Relaxed structures: Fm-3m Al(111) on P63/mmc BaAgSb(10-10)

13 cells of Al(111) on 2 of BaAgSb(10-10), with [13-4] along [1-210]; the film is strained by +4.9% and −4.5% in the plane and +0.4% along its normal. The learned potential PET-MAD placed the film on the substrate, for up to three pairs of terminations. DFT then relaxed up to 6 Å on each side of the interface, with the rest of the substrate held and the rest of the film rigid, and the same atoms of each slab alone.

The interface (Ag24Al78Ba24Sb24), relaxed in r2SCAN+rVV10:
150
Lattice="-9.6881 0 0 -4.8441 -9.2083 0 0 0 53.76" pbc="T T F"
Ag -7.264 -2.308 7.237
Ag -2.42 -2.308 7.237
Sb -9.686 -2.309 8.3
Sb -4.842 -2.309 8.3
Ba -7.265 -4.6 9.788
Ba -2.421 -4.6 9.788
Ba -7.262 -0.005 9.786
Ba -2.418 -0.005 9.786
Sb -9.685 -6.907 11.039
Sb -4.841 -6.907 11.039
Ag -9.687 -2.301 11.102
Ag -4.843 -2.301 11.102
Ag -12.105 -6.907 12.522
Ag -7.261 -6.907 12.522
Sb -7.266 -2.302 12.501
Sb -2.422 -2.302 12.501
Ba -9.688 -4.604 13.906
Ba -4.844 -4.604 13.906
Ba -4.844 0 13.906
Ba 0 0 13.906
Sb -12.11 -6.906 15.304
Sb -7.266 -6.906 15.304
Ag -7.266 -2.302 15.304
Ag -2.422 -2.302 15.304
Ag -9.688 -6.906 16.703
Ag -4.844 -6.906 16.703
Sb -9.688 -2.302 16.703
Sb -4.844 -2.302 16.703
Ba -7.266 -4.604 18.101
Ba -2.422 -4.604 18.101
Ba -7.266 0 18.101
Ba -2.422 0 18.101
Sb -9.688 -6.906 19.499
Sb -4.844 -6.906 19.499
Ag -9.688 -2.302 19.499
Ag -4.844 -2.302 19.499
Ag -12.11 -6.906 20.898
Ag -7.266 -6.906 20.898
Sb -7.266 -2.302 20.898
Sb -2.422 -2.302 20.898
Ba -9.688 -4.604 22.296
Ba -4.844 -4.604 22.296
Ba -4.844 0 22.296
Ba 0 0 22.296
Sb -12.11 -6.906 23.694
Sb -7.266 -6.906 23.694
Ag -7.266 -2.302 23.694
Ag -2.422 -2.302 23.694
Ag -9.688 -6.906 25.093
Ag -4.844 -6.906 25.093
Sb -9.688 -2.302 25.093
Sb -4.844 -2.302 25.093
Ba -7.266 -4.604 26.491
Ba -2.422 -4.604 26.491
Ba -7.266 0 26.491
Ba -2.422 0 26.491
Sb -9.699 -6.925 27.876
Sb -4.831 -6.912 27.888
Ag -9.69 -2.26 27.881
Ag -4.848 -2.271 27.896
Ag -7.265 -6.909 29.144
Ag -12.107 -6.959 29.214
Sb -7.255 -2.266 29.338
Sb -2.441 -2.277 29.337
Ba -9.689 -4.511 30.523
Ba -4.846 -4.542 30.694
Ba -9.704 -0.09 30.701
Ba -4.851 -0.04 30.812
Sb -7.313 -6.891 31.851
Sb -12.108 -6.925 31.958
Ag -4.916 -7.008 33.144
Ag -9.661 -6.342 33.185
Al -11.727 -8.149 34.8
Al -8.392 -4.629 34.967
Al -3.179 -3.207 35.033
Al -10.246 -2.508 35.014
Al -7.643 -1.803 35.002
Al -5.043 -1.13 35.018
Al -14.336 -8.932 35.061
Al -6.57 -6.76 35.098
Al -11.015 -5.286 35.115
Al -5.79 -3.944 35.053
Al -2.411 -0.442 35.075
Al -3.873 -5.969 35.205
Al -9.092 -7.67 35.263
Al -9.871 -4.126 37.345
Al -6.526 -0.546 37.337
Al -6.15 -8.354 37.382
Al -13.225 -7.682 37.353
Al -10.642 -6.956 37.389
Al -8.035 -6.225 37.388
Al -5.418 -5.544 37.401
Al -2.803 -4.797 37.44
Al -7.279 -3.401 37.367
Al -4.675 -2.704 37.361
Al -2.047 -2.008 37.372
Al -9.129 -1.288 37.366
Al -8.748 -9.142 37.455
Al -10.261 -8.568 39.702
Al -7.652 -7.86 39.702
Al -5.044 -7.152 39.702
Al -12.124 -6.443 39.702
Al -9.515 -5.735 39.702
Al -6.907 -5.027 39.702
Al -4.299 -4.318 39.702
Al -11.379 -3.61 39.702
Al -8.77 -2.902 39.702
Al -6.162 -2.193 39.702
Al -3.554 -1.485 39.702
Al -0.945 -0.777 39.702
Al -8.025 -0.068 39.702
Al -4.671 -8.804 42.007
Al -11.751 -8.096 42.007
Al -9.143 -7.388 42.007
Al -6.535 -6.679 42.007
Al -3.926 -5.971 42.007
Al -11.006 -5.263 42.007
Al -8.398 -4.554 42.007
Al -5.789 -3.846 42.007
Al -3.181 -3.138 42.007
Al -10.261 -2.429 42.007
Al -7.652 -1.721 42.007
Al -5.044 -1.013 42.007
Al -2.436 -0.304 42.007
Al -8.807 -8.991 44.3
Al -6.199 -8.283 44.3
Al -13.279 -7.574 44.3
Al -10.67 -6.866 44.3
Al -8.062 -6.158 44.3
Al -5.454 -5.449 44.3
Al -2.845 -4.741 44.3
Al -9.925 -4.033 44.3
Al -7.317 -3.324 44.3
Al -4.708 -2.616 44.3
Al -2.1 -1.908 44.3
Al -9.18 -1.199 44.3
Al -6.572 -0.491 44.3
Al -12.919 -9.177 46.619
Al -10.311 -8.469 46.619
Al -7.702 -7.761 46.619
Al -5.094 -7.052 46.619
Al -12.174 -6.344 46.619
Al -9.565 -5.636 46.619
Al -6.957 -4.927 46.619
Al -4.349 -4.219 46.619
Al -11.428 -3.511 46.619
Al -8.82 -2.802 46.619
Al -6.212 -2.094 46.619
Al -3.603 -1.386 46.619
Al -0.995 -0.677 46.619

The strained slab of Fm-3m Al(111) alone (Al78), relaxed in r2SCAN+rVV10:
78
Lattice="-9.6881 0 0 -4.8441 -9.2083 0 0 0 25.6" pbc="T T F"
Al -14.365 -8.926 7.022
Al -11.756 -8.217 7.022
Al -9.148 -7.509 7.022
Al -6.54 -6.801 7.022
Al -3.931 -6.092 7.022
Al -11.011 -5.384 7.022
Al -8.403 -4.676 7.022
Al -5.794 -3.967 7.022
Al -3.186 -3.259 7.022
Al -10.266 -2.551 7.022
Al -7.657 -1.843 7.022
Al -5.049 -1.134 7.022
Al -2.441 -0.426 7.022
Al -8.785 -9.085 9.334
Al -6.177 -8.377 9.334
Al -13.257 -7.669 9.333
Al -10.648 -6.961 9.334
Al -8.04 -6.252 9.334
Al -5.432 -5.544 9.334
Al -2.823 -4.835 9.334
Al -9.903 -4.127 9.333
Al -7.295 -3.419 9.334
Al -4.686 -2.71 9.333
Al -2.078 -2.002 9.334
Al -9.158 -1.294 9.333
Al -6.549 -0.585 9.333
Al -10.292 -8.569 11.647
Al -7.684 -7.861 11.647
Al -5.075 -7.152 11.647
Al -12.155 -6.444 11.647
Al -9.547 -5.736 11.647
Al -6.938 -5.027 11.647
Al -4.33 -4.319 11.647
Al -11.41 -3.611 11.647
Al -8.801 -2.902 11.647
Al -6.193 -2.194 11.647
Al -3.585 -1.486 11.647
Al -0.976 -0.777 11.647
Al -8.056 -0.069 11.647
Al -4.703 -8.805 13.952
Al -11.782 -8.097 13.952
Al -9.174 -7.388 13.952
Al -6.566 -6.68 13.952
Al -3.957 -5.972 13.952
Al -11.037 -5.263 13.952
Al -8.429 -4.555 13.952
Al -5.82 -3.847 13.952
Al -3.212 -3.138 13.952
Al -10.292 -2.43 13.952
Al -7.684 -1.722 13.952
Al -5.075 -1.013 13.952
Al -2.467 -0.305 13.952
Al -8.838 -8.992 16.245
Al -6.23 -8.283 16.245
Al -13.31 -7.575 16.245
Al -10.701 -6.867 16.245
Al -8.093 -6.158 16.245
Al -5.485 -5.45 16.245
Al -2.876 -4.742 16.245
Al -9.956 -4.033 16.245
Al -7.348 -3.325 16.245
Al -4.739 -2.617 16.245
Al -2.131 -1.908 16.245
Al -9.211 -1.2 16.245
Al -6.603 -0.492 16.245
Al -12.95 -9.178 18.563
Al -10.342 -8.47 18.563
Al -7.733 -7.761 18.563
Al -5.125 -7.053 18.563
Al -12.205 -6.345 18.563
Al -9.596 -5.636 18.563
Al -6.988 -4.928 18.563
Al -4.38 -4.22 18.563
Al -11.459 -3.511 18.563
Al -8.851 -2.803 18.563
Al -6.243 -2.095 18.563
Al -3.635 -1.386 18.563
Al -1.026 -0.678 18.563
